Relaxed surfaces of Zr3TeC2 (P-3m1)

Miller indices refer to the conventional cell with roughly a = 3.5 Å, c = 9.4 Å. A slab's termination, or an adsorbate's site, needn't be the most stable one. Unless it was free, the lattice is the bulk crystal's, which may come from another functional.

A (10-12) slab (10 C, 5 Te and 15 Zr atoms), relaxed in r2SCAN:
30
Lattice="3.4884 0 0 0 11.2063 0 0 0 25.8983" pbc="T T F"
Te 0 4.067 7.24
Zr 1.744 1.396 7.655
C 0 0.041 7.795
C 0 7.833 8.109
Zr 1.744 6.389 8.237
Zr 1.744 9.494 8.152
Zr 0 11.137 10.15
Te 1.744 2.411 10.264
C 1.744 9.622 10.401
C 1.744 6.213 10.487
Zr 0 7.951 10.508
Zr 0 4.781 10.713
Zr 1.744 9.498 12.662
Te 0 0.717 12.949
Zr 1.744 6.32 12.949
C 0 8.026 12.932
C 0 4.614 12.966
Zr 1.744 3.141 13.236
Zr 0 7.858 15.185
Zr 0 4.689 15.39
C 1.744 6.427 15.411
C 1.744 3.017 15.497
Te 1.744 10.228 15.634
Zr 0 1.502 15.748
Zr 1.744 3.145 17.746
Zr 1.744 6.25 17.661
C 0 4.806 17.79
C 0 1.392 18.103
Zr 1.744 0.037 18.244
Te 0 8.573 18.658

A (0001) slab (8 C, 4 Te and 12 Zr atoms), relaxed in r2SCAN:
24
Lattice="3.4884 0 0 0 6.0421 0 0 0 33.8759" pbc="T T F"
Te 0 5.963 7.52
Zr 1.744 0.981 9.703
Zr 0 4.068 9.756
C 0 2.016 10.806
C 1.744 5.043 10.817
Zr 0 0.015 12.233
Zr 1.744 3.003 12.221
C 1.744 1.013 13.614
C 0 4.024 13.61
Zr 0 2.013 14.702
Zr 1.744 5.045 14.704
Te 0 0.002 16.936
Te 1.744 3.019 16.94
Zr 1.744 1.008 19.174
Zr 0 4.018 19.172
C 0 2.008 20.262
C 1.744 5.039 20.266
Zr 1.744 3.006 21.643
Zr 0 0.018 21.655
C 1.744 1.005 23.07
C 0 4.02 23.059
Zr 1.744 4.995 24.12
Zr 0 2.04 24.173
Te 1.744 3.1 26.356

A (10-13) slab (20 C, 10 Te and 30 Zr atoms), relaxed in r2SCAN:
60
Lattice="6.9768 0 0 1.7442 13.0849 0 0 0 25.8951" pbc="T T F"
Te 6.976 4.017 6.957
Zr 1.697 5.803 8.406
Zr 5.28 5.804 8.406
C 3.488 7.205 8.53
C 6.976 7.217 8.633
C 6.98 10.557 8.946
Zr 1.753 8.81 8.954
Zr 5.223 8.809 8.954
C 3.484 10.551 8.953
Zr 1.744 11.916 9.034
Zr 5.232 11.909 9.043
Te 1.767 1.447 9.257
Te 5.211 1.447 9.261
Zr 3.489 3.617 10.435
Zr 6.977 3.629 10.366
C 1.736 5.101 10.546
C 5.241 5.101 10.547
Zr 3.488 6.788 10.935
Zr 6.976 6.797 10.956
C 1.747 8.455 11.186
C 5.229 8.455 11.187
Zr 3.489 9.973 11.24
Zr 6.975 9.973 11.23
Te 1.743 12.374 11.769
Te 5.233 12.355 11.78
Zr 1.737 1.559 12.494
Zr 5.24 1.56 12.494
C 6.977 3.045 12.578
C 3.488 3.051 12.565
Zr 1.744 4.715 12.948
Zr 5.233 4.715 12.948
C 3.488 6.385 13.317
C 6.977 6.379 13.33
Zr 1.752 7.871 13.402
Zr 5.225 7.87 13.402
Te 3.489 10.141 14.126
Te 6.976 10.16 14.116
C 1.742 0.975 14.709
C 5.236 0.975 14.709
Zr 1.744 12.542 14.655
Zr 5.234 12.542 14.666
Zr 3.489 2.633 14.939
Zr 6.977 2.642 14.96
C 1.753 4.329 15.349
C 5.224 4.329 15.349
Zr 3.489 5.801 15.529
Zr 6.977 5.813 15.46
Te 1.721 7.983 16.638
Te 5.254 7.983 16.634
Zr 1.735 0.62 16.941
Zr 5.243 0.62 16.941
Zr 3.489 10.599 16.861
Zr 6.978 10.606 16.852
C 1.748 11.964 16.942
C 5.229 11.957 16.949
C 3.489 2.213 17.262
C 6.977 2.225 17.365
Zr 1.792 3.626 17.489
Zr 5.186 3.626 17.489
Te 3.489 5.413 18.938

A (10-10) slab (10 C, 5 Te and 15 Zr atoms), relaxed in r2SCAN:
30
Lattice="3.4884 0 0 0 9.4379 0 0 0 31.1122" pbc="T T F"
Zr 1.744 1.948 7.639
C 0 1.033 8.55
Te 1.744 4.421 8.9
Zr 1.744 9.319 9.844
Zr 0 2.447 10.446
C 0 7.993 10.726
C 1.744 1.328 11.572
Zr 1.744 6.896 11.616
Te 0 4.639 12.35
Zr 0 0 12.626
Zr 1.744 2.504 13.497
C 1.744 7.998 13.596
C 0 1.408 14.563
Zr 0 6.922 14.595
Zr 1.744 0 15.556
Te 1.744 4.719 15.556
Zr 0 2.516 16.518
C 0 8.03 16.549
C 1.744 1.44 17.517
Zr 1.744 6.934 17.615
Zr 0 0 18.487
Te 0 4.799 18.762
Zr 1.744 2.542 19.497
C 1.744 8.11 19.54
C 0 1.445 20.386
Zr 0 6.99 20.666
Zr 1.744 0.119 21.268
Te 1.744 5.017 22.212
C 0 8.405 22.562
Zr 1.744 7.49 23.474

A (13-42) slab (26 C, 13 Te and 39 Zr atoms), relaxed in r2SCAN:
78
Lattice="11.2063 0 0 4.6909 10.7585 0 0 0 27.9659" pbc="T T F"
Zr 7.523 10.042 7.7
Te 5.385 0.181 8.313
Zr 1.337 2.314 8.517
C 7.733 8.221 8.588
C 1.537 0.274 9.193
Te 3.75 3.393 9.339
Zr 11.005 5.286 9.293
Zr 7.789 6.027 9.414
C 11.202 3.25 9.927
Zr 9.439 8.596 9.991
C 7.775 3.742 10.112
Te 13.361 6.439 10.204
Zr 6.3 8.872 10.242
Zr 7.937 1.709 10.559
Zr 3.207 0.826 10.744
C 9.581 6.381 10.694
C 6.257 6.606 10.862
Zr 11.298 1.01 10.953
Te 11.943 9.466 11.196
Zr 12.777 3.78 11.543
Zr 6.32 4.448 11.545
Zr 9.547 4.098 11.637
C 8.044 9.372 11.58
C 4.641 9.55 11.677
Te 5.591 1.681 12.174
C 9.407 1.752 12.284
Zr 11.191 6.739 12.3
Zr 4.726 7.389 12.336
C 1.729 1.566 12.402
Zr 7.973 7.059 12.45
Te 3.907 4.666 13.1
Zr 14.322 10.345 13.087
C 11.328 4.569 13.168
C 7.794 4.757 13.206
Zr 9.589 9.724 13.188
Zr 6.348 10.039 13.261
Zr 7.996 2.572 13.938
C 9.723 7.566 13.949
Zr 3.21 1.953 14.028
Zr 11.206 2.262 13.983
Te 13.552 7.641 13.983
C 6.174 7.717 14.017
Zr 9.549 5.243 14.705
Zr 6.308 5.559 14.778
C 8.103 10.526 14.76
C 15.775 10.714 14.798
Zr 12.781 4.938 14.879
Te 11.99 10.617 14.865
Zr 7.924 8.224 15.516
C 9.477 2.959 15.564
Zr 11.171 7.894 15.63
C 1.799 2.772 15.682
Zr 4.707 8.544 15.666
Te 5.615 2.843 15.792
Zr 1.659 0.426 16.329
C 11.256 5.732 16.288
Zr 4.887 0.076 16.421
Zr 9.635 0.745 16.423
C 7.853 5.911 16.386
Te 3.954 5.817 16.769
Zr 11.114 3.514 17.013
C 9.64 8.677 17.104
Zr 7.999 3.698 17.222
C 6.316 8.902 17.272
Zr 3.27 2.815 17.407
Zr 9.597 6.411 17.724
Te 13.743 8.844 17.762
C 3.431 0.783 17.853
C 11.21 1.275 18.039
Zr 6.458 6.687 17.975
Te 7.456 1.131 18.627
Zr 8.108 9.255 18.552
Zr 4.892 9.997 18.673
C 9.669 4.25 18.773
Zr 9.869 2.211 19.449
C 8.164 7.062 19.378
Te 5.822 4.343 19.653
Zr 8.375 5.241 20.266

A (12-32) slab (20 C, 10 Te and 30 Zr atoms), relaxed in r2SCAN:
60
Lattice="9.2294 0 0 2.637 9.7103 0 0 0 27.6334" pbc="T T F"
Zr 2.169 2.051 7.679
Te 2.815 4.719 8.089
C 3.886 1.305 8.494
Zr 8.169 2.521 8.752
Zr 5.842 0.219 9.211
C 0.79 1.636 9.313
Te 8.559 5.175 9.432
Zr 4.602 3.022 9.74
C 10.446 8.754 9.814
Zr 3.037 7.796 10.16
Zr 2.739 0.533 10.262
C 6.597 1.992 10.331
Te 5.298 5.645 10.729
Zr 1.283 3.336 10.783
C 7.3 9.038 10.817
Zr 8.571 0.788 11.198
Zr 9.206 7.965 11.404
C 3.316 2.339 11.469
Zr 7.257 3.623 11.797
C 3.906 9.15 11.777
Te 1.982 5.904 11.991
Zr 5.312 1.09 12.273
Zr 5.953 8.218 12.428
C 9.267 2.63 12.558
Zr 3.988 3.909 12.949
C 9.87 9.478 12.943
Te 7.898 6.172 13.244
Zr 1.978 1.333 13.293
C 5.954 2.935 13.619
Zr 2.621 8.508 13.55
C 3.935 0.018 14.014
Zr 9.904 4.156 14.083
Zr 7.911 1.621 14.34
Te 4.628 6.492 14.389
C 2.655 3.187 14.69
Zr 8.538 8.756 14.684
C 0.622 0.324 15.076
Zr 6.573 4.446 15.205
Zr 4.577 1.864 15.36
Te 10.543 6.76 15.642
Zr 5.268 9.041 15.837
C 8.619 3.514 15.857
C 6.573 0.615 16.164
Zr 3.32 4.7 16.229
Zr 1.318 2.166 16.435
C 5.226 3.627 16.816
Te 7.228 7.019 16.904
Zr 11.243 9.329 16.851
C 3.292 0.962 17.302
Zr 7.149 2.421 17.371
Zr 9.489 4.869 17.474
C 2.08 3.91 17.82
Zr 7.924 9.643 17.893
Te 3.967 7.489 18.201
C 9.098 1.318 18.32
Zr 4.046 2.735 18.422
Zr 1.72 0.433 18.882
C 6.003 1.649 19.14
Te 9.711 7.945 19.544
Zr 7.719 0.903 19.954

A (31-40) slab (26 C, 13 Te and 39 Zr atoms), relaxed in r2SCAN:
78
Lattice="9.4379 0 0 0 12.5776 0 0 0 25.6132" pbc="T T F"
Te 2.232 3.307 6.385
Zr 0.806 10.523 7.294
C 8.168 10.505 7.764
Te 4.749 6.596 8.071
Zr 9.334 3.308 8.159
Zr 7.003 8.752 8.17
C 1.175 8.69 8.297
Zr 2.287 1.3 8.46
C 8.05 1.6 8.657
Zr 7.156 12.148 8.832
Zr 0.018 6.76 8.889
Te 4.762 10.248 8.918
C 1.341 11.991 8.98
Zr 2.519 4.783 9.14
C 8.094 4.774 9.316
C 1.359 2.875 9.805
Zr 2.569 8.238 9.842
Zr 9.385 10.096 9.83
Te 4.692 0.998 9.862
Zr 6.922 2.926 9.911
C 8.005 8.16 10.058
Zr 9.418 0.969 10.457
Zr 6.881 6.204 10.49
C 1.437 6.288 10.539
Zr 2.527 11.612 10.851
C 7.972 11.64 10.879
Te 4.643 4.351 11.032
Zr 0.029 4.339 11.223
C 1.493 9.635 11.45
Zr 6.874 9.675 11.432
Zr 2.527 2.405 11.702
C 8.01 2.418 11.768
Te 4.72 7.745 11.903
Zr 9.429 7.7 11.97
C 1.437 0.454 12.275
Zr 6.888 0.491 12.289
Zr 2.526 5.795 12.492
C 7.979 5.817 12.529
Zr 0 11.126 12.807
Te 4.719 11.126 12.807
C 1.459 3.858 13.084
Zr 6.912 3.881 13.121
Zr 2.55 9.184 13.325
C 8.001 9.221 13.338
Zr 0.009 1.975 13.643
Te 4.718 1.93 13.71
C 1.427 7.257 13.845
Zr 6.911 7.27 13.912
Zr 2.564 0 14.181
C 7.945 0.04 14.164
Zr 9.409 5.337 14.39
Te 4.795 5.324 14.581
C 1.466 10.613 14.735
Zr 6.911 10.64 14.762
C 8.001 3.387 15.074
Zr 2.557 3.471 15.123
Zr 0.02 8.706 15.156
C 1.433 1.515 15.555
Zr 2.516 6.749 15.702
Zr 6.869 1.437 15.771
C 8.079 6.8 15.808
Te 4.746 8.677 15.751
Zr 0.053 12.157 15.783
C 1.344 4.901 16.297
Zr 6.919 4.892 16.474
C 8.097 10.262 16.633
Zr 9.42 2.915 16.724
Te 4.676 12.005 16.695
Zr 2.282 10.105 16.781
C 1.388 8.075 16.956
Zr 7.151 8.375 17.153
C 8.263 0.985 17.316
Zr 2.435 0.923 17.444
Te 4.689 3.079 17.542
Zr 0.104 6.367 17.454
C 1.27 11.748 17.849
Zr 8.632 11.729 18.319
Te 7.206 6.368 19.228

A (11-23) slab (28 C, 14 Te and 42 Zr atoms), relaxed in r2SCAN:
84
Lattice="6.0421 0 0 0 21.5828 0 0 0 25.6781" pbc="T T F"
Te 2.954 5.39 7.641
Te 5.924 16.1 7.637
Zr 0.893 18.669 7.946
Zr 5.856 21.549 7.863
Zr 3.806 7.998 7.973
C 4.048 1.028 8.45
C 5.088 19.629 8.54
C 0.807 11.888 8.574
Zr 2.232 2.07 8.728
C 2.063 8.695 8.713
Zr 5.085 12.837 8.82
Zr 0.173 9.933 9.328
Zr 4.094 17.751 9.323
Zr 3.092 20.72 9.254
Te 6.025 4.212 9.443
Zr 1.035 6.912 9.387
Te 2.96 15.065 9.425
C 1.018 0.42 9.75
C 5.024 7.918 9.861
C 4.155 11.22 9.89
C 2.002 18.688 9.851
Zr 2.101 12.151 10.222
Zr 5.057 1.387 10.38
Zr 3.056 9.113 10.748
Zr 1.027 16.864 10.731
Zr 0.02 19.933 10.693
Zr 4.068 6.066 10.778
Te 3.004 3.327 11.181
Te 6.03 14.103 11.156
C 5.017 17.823 11.337
C 4.04 21.128 11.344
C 2.025 7.019 11.392
C 1.067 10.337 11.356
Zr 2.022 0.524 11.853
Zr 5.095 11.294 11.936
Zr 0.011 8.263 12.148
Zr 3.013 19.062 12.093
Zr 3.996 16.001 12.232
Zr 0.999 5.211 12.273
Te 0 2.436 12.839
C 5.007 6.169 12.844
Te 3.021 13.227 12.839
C 1.977 16.958 12.806
C 1.035 20.285 12.834
C 4.065 9.496 12.872
Zr 2.046 10.453 13.446
Zr 5.044 21.243 13.405
Zr 6.032 18.191 13.53
Zr 3.029 7.392 13.585
Zr 0.947 15.16 13.742
Zr 4.02 4.347 13.825
C 2.002 5.326 14.334
C 1.025 8.632 14.341
C 4.975 16.117 14.322
C 4.017 19.435 14.286
Te 3.038 1.544 14.497
Te 0.012 12.351 14.522
Zr 5.016 9.59 14.947
Zr 2.986 17.341 14.93
Zr 1.974 20.389 14.901
Zr 6.023 6.521 14.985
Zr 0.985 3.484 15.298
Zr 3.941 14.303 15.456
C 4.04 7.766 15.827
C 1.887 15.234 15.788
C 1.018 18.536 15.817
C 5.024 4.451 15.928
Te 0.017 0.659 16.235
Te 3.082 11.389 16.253
Zr 5.869 16.522 16.35
Zr 5.007 19.542 16.291
Zr 2.95 5.734 16.424
Zr 1.948 8.703 16.355
Zr 3.81 2.801 16.95
Zr 0.957 13.617 16.858
C 3.979 17.759 16.965
C 0.954 6.825 17.138
C 5.235 14.566 17.104
C 1.994 3.843 17.228
Zr 5.149 7.785 17.732
Zr 2.236 18.457 17.705
Zr 0.186 4.905 17.815
Te 0.118 10.354 18.041
Te 3.088 21.064 18.037
